Relaxed point defects in In4GeS4 (Pa-3)

Each is one defect in a periodic cell, named by the atoms that it adds and removes. Nearby atoms may have rearranged, and its site needn't be the most stable one. Unless it was free, the lattice is the bulk crystal's, which may come from another functional.

One S vacancy (Ge8In32S31, charge +2), relaxed in r2SCAN:
71
Lattice="12.3044 0 0 0 12.3044 0 0 0 12.3044" pbc="T T T"
In 11.56 2.833 0.348
In 6.914 8.902 0.389
In 8.948 5.713 0.714
In 9.498 11.85 0.739
S 9.219 2.064 0.927
S 11.384 5.23 0.95
S 9.292 8.239 0.925
S 7.073 11.338 0.92
Ge 1.278 1.387 1.188
Ge 5.001 7.29 1.229
S 5.255 2.959 2.08
In 2.807 2.837 2.742
In 5.812 5.311 2.762
S 8.318 5.191 3.118
S 2.11 5.265 3.069
S 4.079 11.308 3.06
S 10.132 11.3 3.126
In 0.141 12.276 3.077
In 4.27 8.814 3.21
In 6.605 11.663 3.347
In 8.915 2.728 3.375
In 11.899 5.309 3.379
In 9.488 8.787 3.382
S 11.406 2.878 4.037
S 6.98 9.203 4.064
Ge 7.401 1.279 4.927
Ge 11.035 7.302 4.909
S 3.027 2.088 5.177
S 5.245 5.202 5.189
S 0.959 11.295 5.188
S 3.161 8.215 5.4
In 3.381 11.892 5.42
In 2.818 5.685 5.465
In 5.408 2.782 5.747
In 0.706 8.872 5.702
In 11.555 3.342 6.58
In 6.857 9.538 6.624
In 8.918 0.421 6.884
In 9.479 6.571 6.91
S 9.255 10.201 7.021
S 11.359 0.91 7.05
S 9.171 4.059 7.052
S 7.052 7.1 7.095
Ge 1.246 4.845 7.397
Ge 4.905 11.103 7.406
S 5.194 3.13 8.259
S 0.97 9.201 8.296
In 3.485 9.505 8.886
In 5.714 0.758 8.952
In 2.749 3.385 8.958
In 0.395 6.776 8.957
S 2.052 0.943 9.223
S 8.23 0.941 9.26
S 4.04 7.062 9.259
S 10.191 7.119 9.264
In 11.829 0.822 9.486
In 8.865 3.401 9.511
In 6.562 6.851 9.534
In 9.468 9.571 9.475
S 11.337 3.202 10.156
S 7.04 9.256 10.185
Ge 10.915 11.166 10.954
Ge 7.389 4.893 11.065
In 0.672 9.618 11.099
S 5.193 0.94 11.38
S 3.001 4.087 11.412
S 0.869 7.167 11.414
S 3.08 10.185 11.361
In 2.782 0.387 11.571
In 3.294 6.616 11.639
In 5.394 3.379 11.867

One S vacancy (Ge8In32S31, charge -2), relaxed in r2SCAN:
71
Lattice="12.3044 0 0 0 12.3044 0 0 0 12.3044" pbc="T T T"
In 11.551 2.747 0.443
In 6.856 8.824 0.504
In 9.505 11.841 0.718
In 8.957 5.676 0.757
S 9.282 8.206 0.945
S 7.079 11.304 0.902
S 9.182 2.049 0.977
S 11.397 5.167 1.002
Ge 1.26 1.255 1.235
Ge 4.974 7.188 1.449
S 5.196 2.918 1.962
S 0.991 9.192 2.089
In 2.752 2.809 2.727
In 3.46 8.893 2.767
In 0.465 11.568 2.772
S 4.09 11.367 2.953
S 2.205 5.241 3.136
S 8.343 5.168 3.141
S 10.242 11.321 3.084
In 5.771 5.132 3.169
In 6.614 11.656 3.346
In 9.572 8.871 3.401
In 8.976 2.692 3.464
In 12.016 5.371 3.452
S 7.11 9.236 4.038
S 11.421 2.997 4.108
Ge 11.103 7.378 4.918
Ge 7.268 1.36 4.952
S 3.118 2.135 5.146
S 3.198 8.359 5.228
S 0.965 11.384 5.205
In 3.412 11.914 5.326
In 5.393 3.346 5.49
In 3.354 5.721 5.643
In 0.8 8.912 5.737
In 6.8 9.488 6.551
In 11.537 3.353 6.673
In 8.865 0.404 6.831
In 9.485 6.566 6.859
S 6.983 7.007 6.993
S 11.302 0.884 7.102
S 9.103 4.051 7.082
S 9.173 10.173 7.123
Ge 1.178 5.033 7.225
Ge 4.851 11.075 7.354
S 5.17 3.255 8.089
S 0.916 9.228 8.265
In 5.66 0.861 8.747
In 2.667 3.518 8.793
In 3.361 9.562 8.905
In 0.373 6.802 8.986
S 8.172 0.943 9.225
S 2.063 1.005 9.16
S 4.046 7.121 9.283
S 10.124 7.088 9.26
In 11.861 0.714 9.516
In 8.853 3.372 9.531
In 6.566 6.844 9.484
In 9.484 9.532 9.572
S 11.296 3.079 10.229
S 7.049 9.203 10.255
Ge 11.045 11.036 11.047
Ge 7.396 4.905 11.063
S 5.209 0.965 11.213
S 3.013 4.07 11.296
S 3.095 10.263 11.348
S 0.945 7.103 11.415
In 2.784 0.492 11.526
In 3.384 6.564 11.694
In 5.389 3.387 11.811
In 0.736 9.53 11.88

One S vacancy (Ge8In32S31, charge -4), relaxed in r2SCAN:
71
Lattice="12.3044 0 0 0 12.3044 0 0 0 12.3044" pbc="T T T"
In 6.778 8.92 0.328
In 11.559 2.767 0.491
In 9.543 11.845 0.716
In 8.882 5.672 0.824
S 7.13 11.348 0.847
S 9.219 8.203 0.887
S 9.201 2.042 1.02
S 11.362 5.192 1
Ge 5.035 7.173 1.244
Ge 1.289 1.297 1.3
S 1.03 9.199 2.029
S 5.231 3.148 2.165
In 3.546 8.868 2.64
In 2.825 2.814 2.838
In 0.5 11.556 2.762
S 4.141 11.366 2.929
S 10.276 11.264 3.061
S 2.155 5.22 3.176
S 8.365 5.155 3.218
In 9.561 8.813 3.336
In 6.693 11.589 3.325
In 8.879 2.669 3.532
In 11.974 5.297 3.452
In 5.732 5.556 3.485
S 7.117 9.142 4.009
S 11.366 2.944 4.133
Ge 11.097 7.337 4.871
Ge 7.178 1.274 5.004
S 3.223 8.381 5.143
S 3.078 2.084 5.241
S 0.986 11.341 5.188
In 3.446 11.91 5.297
In 3.514 5.762 5.562
In 5.447 3.395 5.715
In 0.819 8.862 5.652
In 6.83 9.471 6.527
In 11.576 3.344 6.695
In 8.892 0.366 6.785
In 9.468 6.535 6.809
S 6.972 6.975 6.953
S 9.235 10.116 7.048
S 11.33 0.864 7.116
S 9.116 4.025 7.106
Ge 1.285 5.007 7.167
Ge 4.889 11.091 7.344
S 0.896 9.199 8.187
S 5.156 3.18 8.368
In 3.34 9.553 8.798
In 5.653 0.797 8.912
In 2.671 3.532 8.883
In 0.354 6.758 8.901
S 4.027 7.11 9.107
S 8.187 0.901 9.227
S 2.042 1.026 9.201
S 10.107 7.068 9.212
In 11.845 0.725 9.528
In 6.549 6.826 9.456
In 9.523 9.523 9.494
In 8.806 3.353 9.559
S 7.069 9.237 10.087
S 11.265 3.071 10.27
Ge 11.036 11.031 11.022
Ge 7.34 4.891 11.105
S 3.057 10.277 11.249
S 0.874 7.109 11.332
S 5.173 0.997 11.387
S 2.946 4.142 11.374
In 2.749 0.495 11.563
In 3.353 6.697 11.562
In 0.717 9.523 11.835
In 5.303 3.454 11.984

One S vacancy (Ge8In32S31, charge +1, atomic moments summing to 0.7 μB), relaxed in r2SCAN:
71
Lattice="12.3044 0 0 0 12.3044 0 0 0 12.3044" pbc="T T T"
In 11.609 2.829 0.339
In 6.911 8.887 0.377
In 8.959 5.711 0.704
In 9.501 11.859 0.771
S 9.234 2.08 0.902
S 9.287 8.228 0.892
S 7.072 11.327 0.917
S 11.388 5.219 0.959
Ge 1.269 1.32 1.202
Ge 4.968 7.319 1.238
S 5.273 2.963 2.075
In 2.81 2.821 2.694
In 5.805 5.328 2.747
S 8.315 5.187 3.107
S 2.121 5.252 3.062
S 4.065 11.332 3.051
In 0.023 0.182 3.23
S 10.082 11.318 3.161
In 8.899 2.72 3.347
In 4.297 8.832 3.256
In 6.588 11.646 3.342
In 11.905 5.292 3.399
In 9.46 8.809 3.379
S 11.398 2.835 4.041
S 6.91 9.188 4.073
Ge 7.395 1.267 4.91
Ge 11.046 7.317 4.883
S 3.023 2.097 5.157
S 5.252 5.192 5.18
S 0.966 11.27 5.196
S 3.184 8.206 5.436
In 3.359 11.896 5.413
In 2.824 5.684 5.453
In 5.405 2.772 5.734
In 0.724 8.859 5.733
In 11.552 3.349 6.586
In 6.838 9.531 6.631
In 8.925 0.415 6.864
In 9.502 6.57 6.884
S 9.167 4.051 7.049
S 9.242 10.196 7.026
S 11.364 0.91 7.05
S 7.068 7.091 7.088
Ge 1.251 4.853 7.39
Ge 4.893 11.108 7.4
S 5.197 3.129 8.248
S 0.972 9.224 8.36
In 5.722 0.756 8.938
In 2.745 3.373 8.945
In 3.491 9.518 8.908
In 0.402 6.785 8.964
S 2.055 0.927 9.202
S 8.236 0.937 9.243
S 4.044 7.066 9.247
S 10.196 7.117 9.254
In 11.832 0.802 9.491
In 8.873 3.394 9.506
In 6.569 6.847 9.523
In 9.475 9.571 9.487
S 11.345 3.193 10.142
S 7.037 9.258 10.168
Ge 10.922 11.156 10.986
Ge 7.397 4.888 11.058
In 0.692 9.614 11.102
S 5.217 0.941 11.366
S 3.01 4.08 11.398
S 0.874 7.156 11.424
S 3.103 10.194 11.38
In 2.794 0.406 11.566
In 3.301 6.607 11.629
In 5.403 3.377 11.863

One S vacancy (Ge8In32S31, charge -1, atomic moments summing to 0.6 μB), relaxed in r2SCAN:
71
Lattice="12.3044 0 0 0 12.3044 0 0 0 12.3044" pbc="T T T"
In 11.55 2.759 0.434
In 6.871 8.846 0.498
In 9.507 11.855 0.722
In 8.908 5.696 0.779
S 7.077 11.32 0.913
S 9.178 2.067 0.965
S 11.35 5.184 0.979
S 9.281 8.216 0.963
Ge 1.235 1.228 1.223
Ge 4.96 7.229 1.419
S 5.194 2.957 2.031
S 0.979 9.174 2.09
In 2.737 2.758 2.713
In 3.446 8.898 2.763
In 0.455 11.552 2.776
S 4.076 11.363 2.989
S 2.141 5.211 3.053
S 10.233 11.351 3.096
In 5.698 5.214 3.171
S 8.274 5.187 3.17
In 8.945 2.717 3.442
In 11.938 5.392 3.412
In 9.571 8.905 3.409
In 6.595 11.65 3.355
S 7.11 9.241 4.047
S 11.401 3.01 4.074
Ge 7.279 1.361 4.941
Ge 11.09 7.391 4.916
S 3.075 2.135 5.156
S 3.205 8.234 5.215
S 0.981 11.342 5.205
In 3.136 5.636 5.447
In 3.413 11.923 5.364
In 5.371 3.278 5.519
In 0.816 8.884 5.727
In 11.58 3.356 6.609
In 6.825 9.492 6.56
In 8.874 0.439 6.847
In 9.491 6.575 6.858
S 6.996 7.008 6.999
S 11.326 0.906 7.084
S 9.174 4.061 7.089
S 9.191 10.203 7.114
Ge 1.248 4.962 7.301
Ge 4.875 11.075 7.373
S 5.184 3.245 8.113
S 0.947 9.25 8.247
In 5.688 0.849 8.785
In 2.719 3.466 8.866
In 0.418 6.852 8.94
In 3.39 9.562 8.922
S 2.08 0.982 9.168
S 8.197 0.965 9.239
S 10.179 7.096 9.24
S 4.052 7.111 9.272
In 11.867 0.723 9.51
In 8.894 3.394 9.542
In 6.568 6.847 9.488
In 9.509 9.539 9.561
S 11.34 3.099 10.22
S 7.072 9.204 10.25
Ge 11.054 11.047 11.05
Ge 7.397 4.905 11.063
S 5.213 0.97 11.247
S 3.022 4.063 11.34
S 0.943 7.092 11.383
S 3.11 10.237 11.367
In 2.79 0.46 11.541
In 3.38 6.569 11.675
In 5.405 3.388 11.856
In 0.737 9.522 11.879

One S vacancy (Ge8In32S31, charge -3, atomic moments summing to 0.6 μB), relaxed in r2SCAN:
71
Lattice="12.3044 0 0 0 12.3044 0 0 0 12.3044" pbc="T T T"
In 6.813 8.882 0.413
In 11.56 2.764 0.463
In 9.526 11.85 0.72
In 8.92 5.679 0.799
S 9.249 8.21 0.916
S 7.107 11.338 0.877
S 9.196 2.053 0.997
S 11.382 5.184 1.007
Ge 1.274 1.278 1.265
Ge 5.007 7.183 1.343
S 5.223 3.013 2.059
S 1.009 9.198 2.06
In 3.504 8.88 2.693
In 2.794 2.808 2.775
In 0.481 11.565 2.766
S 4.114 11.369 2.942
S 10.258 11.298 3.076
S 2.19 5.224 3.166
S 8.348 5.161 3.184
In 5.726 5.304 3.334
In 6.647 11.623 3.336
In 9.566 8.846 3.368
In 8.933 2.686 3.495
In 12.006 5.329 3.458
S 7.112 9.192 4.025
S 11.397 2.966 4.122
Ge 11.102 7.359 4.89
Ge 7.238 1.312 4.975
S 3.101 2.107 5.193
S 3.221 8.361 5.175
S 0.979 11.356 5.194
In 3.429 11.91 5.313
In 5.417 3.34 5.615
In 3.452 5.739 5.627
In 0.819 8.878 5.69
In 6.815 9.479 6.539
In 11.55 3.35 6.686
In 8.881 0.385 6.814
In 9.476 6.554 6.83
S 6.977 6.992 6.973
S 11.319 0.875 7.11
S 9.104 4.041 7.095
S 9.204 10.146 7.085
Ge 1.225 5.022 7.192
Ge 4.868 11.079 7.349
S 5.158 3.212 8.234
S 0.906 9.212 8.222
In 5.659 0.822 8.828
In 2.66 3.525 8.838
In 0.358 6.783 8.94
In 3.348 9.556 8.851
S 8.182 0.925 9.228
S 2.049 1.014 9.18
S 4.035 7.114 9.19
S 10.11 7.084 9.232
In 11.849 0.722 9.524
In 8.828 3.369 9.547
In 6.557 6.842 9.471
In 9.502 9.534 9.534
S 11.281 3.08 10.247
S 7.057 9.231 10.167
Ge 11.04 11.037 11.037
Ge 7.368 4.905 11.089
S 5.188 0.982 11.293
S 2.98 4.106 11.333
S 3.073 10.269 11.296
S 0.904 7.108 11.368
In 2.764 0.492 11.543
In 3.366 6.637 11.627
In 5.345 3.421 11.893
In 0.724 9.526 11.859

One interstitial In atom (Ge8In33S32, charge +1), relaxed in r2SCAN:
73
Lattice="12.3044 0 0 0 12.3044 0 0 0 12.3044" pbc="T T T"
In 1.537 4.438 0.276
In 6.926 8.962 0.444
In 11.347 2.649 0.516
In 8.808 5.816 0.776
In 9.494 11.827 0.766
S 7.058 11.382 0.942
S 8.99 2.042 0.962
S 11.184 5.155 1.007
S 9.301 8.292 0.986
Ge 1.141 1.198 1.297
Ge 4.955 7.456 1.268
S 5.095 3.046 2.085
S 0.94 9.095 2.112
In 5.646 5.414 2.772
In 3.404 8.941 2.761
In 0.413 11.469 2.816
In 2.669 2.663 2.869
S 4.043 11.401 3.026
S 2.037 5.18 3.078
S 8.156 5.224 3.142
S 10.196 11.358 3.147
In 8.836 2.774 3.414
In 11.803 5.435 3.426
In 6.571 11.564 3.379
In 9.516 8.921 3.455
S 11.305 3.034 4.043
S 7.06 9.19 4.078
Ge 7.398 1.214 4.919
Ge 11.056 7.431 4.949
S 5.185 5.215 5.203
S 3.139 8.273 5.218
S 0.941 11.361 5.25
S 3.012 2.095 5.298
In 2.776 5.773 5.448
In 3.378 11.87 5.421
In 5.44 2.769 5.663
In 0.75 8.933 5.754
In 11.541 3.367 6.556
In 6.889 9.521 6.602
In 8.929 0.439 6.919
In 9.558 6.592 6.924
S 11.368 0.949 7.116
S 9.189 4.078 7.11
S 7.126 7.084 7.07
S 9.27 10.225 7.109
Ge 1.208 4.904 7.36
Ge 4.949 11.119 7.376
S 5.294 3.108 8.156
S 0.928 9.27 8.276
In 2.827 3.327 8.65
In 5.765 0.76 8.923
In 0.459 6.873 8.933
In 3.372 9.713 8.878
S 4.112 7.288 9.02
S 2.1 0.946 9.203
S 8.27 0.976 9.309
S 10.256 7.092 9.307
In 11.885 0.74 9.544
In 6.6 6.894 9.488
In 8.968 3.43 9.56
In 9.571 9.546 9.552
S 7.128 9.258 10.231
S 11.395 3.108 10.302
S 3.57 4.376 10.875
Ge 7.443 4.939 11.047
Ge 11.052 11.065 11.079
S 5.188 0.928 11.351
In 3.601 6.92 11.408
S 1.074 7.05 11.368
S 3.079 10.241 11.373
In 2.748 0.471 11.604
In 5.603 3.304 11.91
In 0.707 9.518 11.921

One interstitial In atom (Ge8In33S32, charge +3), loosely relaxed in r2SCAN:
73
Lattice="12.3044 0 0 0 12.3044 0 0 0 12.3044" pbc="T T T"
In 11.44 2.511 0.44
In 6.968 8.974 0.415
In 1.338 5.278 0.531
In 8.8 5.838 0.645
In 9.481 11.82 0.756
S 9.068 2.033 0.934
S 9.353 8.264 0.948
S 7.052 11.383 0.925
S 11.27 5.021 1.065
Ge 1.235 1.146 1.261
Ge 5.011 7.464 1.289
S 5.205 3.047 2.116
S 0.964 9.131 2.098
In 3.433 8.988 2.728
In 2.792 2.575 2.809
In 5.757 5.426 2.781
In 0.399 11.508 2.838
S 1.992 5.107 2.944
S 8.29 5.203 3.042
S 4.048 11.43 3.021
S 10.196 11.345 3.134
In 8.846 2.715 3.393
In 9.511 8.902 3.432
In 6.573 11.576 3.371
In 11.723 5.35 3.583
S 7.061 9.189 4.045
S 11.317 2.942 4.07
Ge 7.376 1.221 4.945
Ge 11.046 7.452 4.977
S 5.216 5.217 5.195
S 3.135 8.271 5.179
S 3.018 2.113 5.264
S 0.944 11.38 5.252
In 3.384 11.887 5.426
In 2.847 5.809 5.492
In 0.754 8.954 5.735
In 5.422 2.782 5.759
In 11.507 3.297 6.571
In 6.91 9.539 6.567
In 8.922 0.403 6.911
In 9.55 6.569 6.937
S 7.13 7.091 7.014
S 11.362 0.896 7.117
S 9.175 4.061 7.116
S 9.297 10.193 7.085
Ge 1.189 4.859 7.325
Ge 4.955 11.113 7.376
S 5.187 3.158 8.282
S 0.933 9.248 8.264
In 2.716 3.324 8.787
In 0.396 6.859 8.834
In 3.39 9.637 8.839
In 5.74 0.767 8.944
S 4.129 7.165 8.981
S 2.087 0.922 9.209
S 8.251 0.933 9.299
S 10.236 7.069 9.335
In 6.645 6.906 9.419
In 11.87 0.737 9.537
In 9.573 9.542 9.531
In 8.931 3.367 9.556
S 7.124 9.255 10.202
S 11.379 3.126 10.277
Ge 7.366 4.913 10.973
Ge 11.021 11.084 11.062
S 3.065 4.262 11.327
S 1.157 7.205 11.294
S 3.134 10.191 11.345
S 5.196 0.98 11.376
In 3.737 6.913 11.377
In 2.798 0.406 11.578
In 5.475 3.365 11.94
In 0.731 9.674 11.952

One interstitial In atom (Ge8In33S32, charge -1), loosely relaxed in r2SCAN:
73
Lattice="12.3044 0 0 0 12.3044 0 0 0 12.3044" pbc="T T T"
In 1.38 4.2 0.213
In 6.989 9.009 0.415
In 10.964 2.381 0.519
In 8.792 5.796 0.789
In 9.634 12.157 0.808
S 8.316 2.397 0.949
S 9.349 8.274 0.939
S 7.214 11.413 0.945
S 11.121 4.973 0.984
Ge 1.154 1.324 1.242
Ge 4.983 7.489 1.219
S 0.958 9.131 2.08
S 5.142 3.086 2.243
In 3.412 8.95 2.718
In 5.64 5.499 2.817
In 0.457 11.549 2.76
In 2.728 2.606 2.908
S 4.092 11.404 3.045
S 2.016 5.145 3.053
S 8.154 5.422 3.237
S 10.24 11.392 3.176
In 6.626 11.622 3.349
In 8.68 2.939 3.4
In 11.792 5.387 3.361
In 9.554 8.97 3.386
S 11.203 3.026 4.038
S 7.089 9.23 4.028
Ge 7.406 1.262 4.935
Ge 11.069 7.422 4.865
S 5.149 5.215 5.248
S 3.156 8.248 5.173
S 0.967 11.336 5.221
S 2.991 2.074 5.374
In 2.731 5.75 5.425
In 3.388 11.856 5.439
In 5.411 2.762 5.694
In 0.765 8.909 5.704
In 11.553 3.358 6.546
In 6.907 9.559 6.545
In 9.561 6.598 6.842
In 8.962 0.476 6.909
S 7.13 7.124 7.021
S 11.403 0.946 7.123
S 9.194 4.087 7.086
S 9.278 10.254 7.062
Ge 1.238 4.867 7.398
Ge 4.956 11.103 7.393
S 5.315 3.122 8.187
S 0.958 9.229 8.23
In 2.865 3.355 8.798
In 5.795 0.765 8.928
In 0.451 6.848 8.936
In 3.395 9.644 8.882
S 4.089 7.203 9.024
S 10.239 7.069 9.236
S 2.133 0.961 9.26
S 8.297 1.021 9.295
In 6.597 6.93 9.442
In 9.595 9.547 9.505
In 11.907 0.705 9.575
In 8.972 3.509 9.561
S 7.131 9.292 10.189
S 11.367 3.083 10.338
Ge 7.394 5.003 11.03
S 3.658 4.213 11.065
Ge 11.026 11.024 11.103
S 5.26 0.863 11.352
In 3.592 6.745 11.428
S 1.065 6.964 11.378
S 3.111 10.174 11.359
In 2.816 0.422 11.671
In 0.716 9.463 11.86
In 5.889 3.15 12.116

One interstitial In atom (Ge8In33S32, charge -3), relaxed in r2SCAN:
73
Lattice="12.3044 0 0 0 12.3044 0 0 0 12.3044" pbc="T T T"
In 11.189 2.548 0.287
In 1.557 4.257 0.264
In 6.884 8.971 0.459
In 8.818 5.828 0.766
In 9.443 11.929 0.777
S 8.764 2.119 0.928
S 11.17 5.095 0.928
S 6.998 11.403 0.939
S 9.278 8.324 0.991
Ge 1.122 1.367 1.269
Ge 4.913 7.474 1.31
S 5.287 3.053 2.094
S 0.913 9.102 2.167
In 5.702 5.424 2.778
In 3.39 8.97 2.838
In 0.421 11.555 2.762
S 2.065 5.182 2.979
In 2.871 2.487 3.067
S 4.014 11.46 3.123
S 8.228 5.308 3.197
S 10.165 11.408 3.153
In 11.864 5.413 3.331
In 8.863 2.836 3.381
In 6.542 11.627 3.383
In 9.522 8.96 3.466
S 11.339 3.015 3.976
S 7.042 9.243 4.081
Ge 7.423 1.271 4.894
Ge 11.082 7.404 4.902
S 5.13 5.237 5.192
S 0.951 11.358 5.233
S 3.139 8.276 5.281
In 2.656 5.745 5.43
In 3.368 11.914 5.552
S 3.143 2.123 5.707
In 5.58 2.865 5.829
In 0.746 8.93 5.781
In 11.605 3.431 6.517
In 6.85 9.525 6.615
In 8.943 0.408 6.867
S 9.188 4.073 6.923
In 9.549 6.585 6.871
S 11.347 0.962 7.04
S 7.107 7.093 7.063
S 9.251 10.191 7.084
Ge 1.357 4.748 7.504
Ge 4.942 11.117 7.478
S 5.936 3.255 8.264
S 0.857 9.241 8.31
In 3.065 2.848 8.632
In 5.85 0.832 8.917
In 0.426 6.791 8.876
S 4.046 7.342 9.039
In 3.257 9.81 8.986
S 1.917 0.28 9.16
S 8.377 0.849 9.322
S 10.191 7.043 9.271
In 8.821 3.398 9.355
In 11.781 0.666 9.495
In 6.514 6.879 9.486
In 9.524 9.502 9.565
S 11.323 3.102 10.082
S 7.067 9.254 10.238
S 3.603 4.425 10.92
Ge 7.466 4.93 11.009
Ge 10.975 11.046 11.116
S 5.064 0.968 11.286
In 3.544 6.912 11.449
S 1.014 7.018 11.361
S 3.103 10.091 11.527
In 2.611 0.34 11.578
In 5.617 3.326 11.928
In 0.658 9.472 11.961

One interstitial In atom (Ge8In33S32, charge +2, atomic moments summing to 0.7 μB), relaxed in r2SCAN:
73
Lattice="12.3044 0 0 0 12.3044 0 0 0 12.3044" pbc="T T T"
In 1.374 4.824 0.418
In 6.935 8.97 0.431
In 11.383 2.593 0.482
In 8.775 5.83 0.723
In 9.493 11.818 0.758
S 9.026 2.032 0.945
S 7.061 11.382 0.94
S 9.316 8.278 0.965
S 11.182 5.105 1.055
Ge 1.205 1.207 1.265
Ge 4.972 7.457 1.276
S 5.158 3.049 2.094
S 0.945 9.149 2.103
In 3.407 8.965 2.741
In 2.739 2.649 2.84
In 5.694 5.424 2.782
In 0.41 11.526 2.825
S 2.012 5.16 3.017
S 4.052 11.413 3.019
S 8.211 5.219 3.109
S 10.202 11.362 3.139
In 8.843 2.75 3.401
In 9.521 8.918 3.437
In 6.575 11.568 3.38
In 11.762 5.395 3.515
S 11.314 2.987 4.06
S 7.067 9.188 4.061
Ge 7.391 1.222 4.931
Ge 11.051 7.45 4.965
S 5.192 5.218 5.203
S 3.133 8.275 5.195
S 0.946 11.382 5.248
S 3.023 2.101 5.272
In 3.388 11.874 5.417
In 2.798 5.792 5.457
In 5.436 2.779 5.712
In 0.751 8.954 5.743
In 11.532 3.335 6.566
In 6.902 9.526 6.581
In 8.929 0.423 6.913
In 9.559 6.585 6.933
S 7.131 7.085 7.043
S 11.367 0.926 7.118
S 9.188 4.073 7.111
S 9.284 10.209 7.096
Ge 1.203 4.884 7.346
Ge 4.953 11.109 7.373
S 5.253 3.132 8.22
S 0.936 9.251 8.272
In 2.784 3.32 8.71
In 5.762 0.758 8.926
In 0.434 6.86 8.902
In 3.387 9.662 8.859
S 4.122 7.213 9.004
S 2.098 0.928 9.194
S 8.268 0.958 9.303
S 10.249 7.084 9.322
In 11.883 0.742 9.542
In 6.626 6.902 9.454
In 9.57 9.548 9.54
In 8.956 3.404 9.554
S 7.124 9.257 10.217
S 11.394 3.124 10.294
Ge 7.404 4.923 11.007
S 3.317 4.278 11.095
Ge 11.043 11.07 11.068
S 5.203 0.93 11.358
In 3.659 6.893 11.394
S 1.107 7.088 11.357
S 3.106 10.212 11.356
In 2.777 0.438 11.579
In 5.552 3.312 11.914
In 0.721 9.576 11.928

One interstitial In atom (Ge8In33S32, charge -2, atomic moments summing to 0.6 μB), loosely relaxed in r2SCAN:
73
Lattice="12.3044 0 0 0 12.3044 0 0 0 12.3044" pbc="T T T"
In 1.593 4.309 0.256
In 11.255 2.61 0.408
In 6.886 8.952 0.443
In 8.818 5.814 0.77
In 9.448 11.872 0.774
S 8.857 2.079 0.936
S 7.006 11.382 0.936
S 11.193 5.133 0.967
S 9.276 8.306 0.989
Ge 1.136 1.289 1.284
Ge 4.91 7.445 1.271
S 5.136 3.047 2.076
S 0.902 9.098 2.159
In 5.67 5.406 2.771
In 3.382 8.946 2.798
In 0.404 11.523 2.788
In 2.732 2.611 3.016
S 2.052 5.196 3.06
S 4.015 11.43 3.085
S 8.196 5.245 3.17
S 10.167 11.394 3.16
In 8.867 2.786 3.396
In 11.832 5.423 3.386
In 6.54 11.586 3.375
In 9.513 8.942 3.465
S 11.335 3.017 4.009
S 7.034 9.208 4.075
Ge 7.423 1.224 4.896
Ge 11.067 7.414 4.938
S 5.146 5.233 5.198
S 0.942 11.365 5.241
S 3.141 8.29 5.259
In 2.694 5.774 5.483
In 3.371 11.901 5.499
S 3.115 2.131 5.551
In 5.578 2.842 5.775
In 0.749 8.934 5.789
In 11.583 3.432 6.546
In 6.866 9.518 6.606
In 8.956 0.405 6.884
In 9.561 6.575 6.916
S 9.176 4.064 7.002
S 11.361 0.972 7.082
S 7.12 7.086 7.062
S 9.268 10.189 7.086
Ge 4.944 11.116 7.438
Ge 1.308 4.812 7.499
S 5.853 3.196 8.236
S 0.879 9.316 8.312
In 3.063 2.951 8.471
In 5.86 0.782 8.917
In 0.422 6.867 8.88
S 4.067 7.33 9.012
In 3.302 9.789 8.965
S 1.989 0.527 9.207
S 8.371 0.829 9.334
S 10.194 7.075 9.309
In 8.828 3.365 9.434
In 11.821 0.683 9.529
In 6.543 6.885 9.481
In 9.524 9.528 9.563
S 11.318 3.083 10.204
S 7.075 9.265 10.224
S 3.55 4.353 10.781
Ge 7.444 4.927 11.032
Ge 11.002 11.039 11.11
S 5.121 0.958 11.301
In 3.553 6.857 11.401
S 1.027 7.02 11.353
S 3.1 10.112 11.496
In 2.683 0.361 11.61
In 5.553 3.341 11.903
In 0.668 9.469 11.955

One interstitial Ge atom (Ge9In32S32, charge +2), loosely relaxed in r2SCAN:
73
Lattice="12.3044 0 0 0 12.3044 0 0 0 12.3044" pbc="T T T"
Ge 1.227 4.936 0.426
In 6.928 8.965 0.428
In 11.412 2.591 0.487
In 8.741 5.82 0.734
In 9.497 11.814 0.758
S 9.052 2.029 0.948
S 7.065 11.376 0.943
S 11.161 5.109 1.046
S 9.308 8.264 0.971
Ge 1.221 1.196 1.263
Ge 4.974 7.443 1.275
S 5.183 3.043 2.089
S 0.939 9.151 2.123
In 3.409 8.949 2.745
In 2.757 2.674 2.79
In 5.708 5.418 2.781
In 0.412 11.535 2.838
S 2.004 5.189 2.947
S 4.052 11.395 3.025
S 8.222 5.21 3.127
S 10.205 11.356 3.139
In 8.854 2.735 3.405
In 9.517 8.913 3.441
In 6.576 11.561 3.383
In 11.756 5.398 3.513
S 11.324 2.987 4.058
S 7.064 9.179 4.06
Ge 7.394 1.213 4.935
Ge 11.046 7.447 4.973
S 3.023 2.108 5.232
S 5.174 5.212 5.194
S 3.123 8.25 5.195
S 0.947 11.369 5.262
In 2.773 5.766 5.414
In 3.385 11.882 5.419
In 5.434 2.774 5.702
In 0.752 8.94 5.761
In 11.538 3.313 6.572
In 6.895 9.512 6.581
In 8.925 0.411 6.924
In 9.55 6.564 6.933
S 7.123 7.068 7.045
S 11.364 0.906 7.124
S 9.195 4.053 7.119
S 9.278 10.194 7.096
Ge 1.222 4.845 7.337
Ge 4.939 11.087 7.38
S 5.27 3.112 8.213
S 0.94 9.21 8.301
In 2.815 3.332 8.749
In 5.762 0.736 8.928
In 0.426 6.811 8.894
In 3.395 9.62 8.884
S 4.112 7.166 9.036
S 2.108 0.924 9.189
S 8.271 0.939 9.315
S 10.248 7.067 9.325
In 11.899 0.732 9.546
In 6.623 6.883 9.459
In 9.568 9.533 9.538
In 8.96 3.386 9.567
S 7.123 9.242 10.214
S 11.406 3.115 10.296
Ge 7.39 4.899 11.009
Ge 11.042 11.056 11.066
S 3.252 4.197 11.152
S 5.202 0.905 11.358
In 3.673 6.755 11.423
S 1.107 7.016 11.402
S 3.088 10.18 11.371
In 2.776 0.413 11.573
In 5.519 3.3 11.894
In 0.707 9.556 11.953
